Relaxed structures from a DFT study of gaseous BMe2Cl; name: chlorodimethylborane

They can include metastable forms and fragments. An ion may have rearranged or come apart. Learned potentials proposed many of the starting structures.

The cation of BMe2Cl (1 B, 2 C, 1 Cl and 6 H atoms, charge +1, doublet), relaxed in ωB97X-D3(BJ):
10
pbc="F F F"
B 0.086 0.606 0.345
C -0.428 -0.82 0.965
H -0.518 -1.667 0.296
H -1.399 -0.512 1.377
H 0.336 -0.982 1.737
C 0.358 0.326 -1.246
H -0.326 1.06 -1.691
H 1.413 0.62 -1.318
H 0.186 -0.674 -1.626
Cl 0.292 2.042 1.162

The anion of BMe2Cl (1 B, 2 C, 1 Cl and 6 H atoms, charge -1, doublet), relaxed in ωB97X-D3(BJ):
10
pbc="F F F"
B 0.109 0.605 0.263
C -0.312 -0.617 1.209
H -1.201 -1.138 0.798
H -0.569 -0.306 2.226
H 0.491 -1.361 1.279
C 0.592 0.282 -1.228
H 0.916 1.171 -1.779
H 1.422 -0.436 -1.232
H -0.232 -0.174 -1.814
Cl -1.218 1.974 0.277
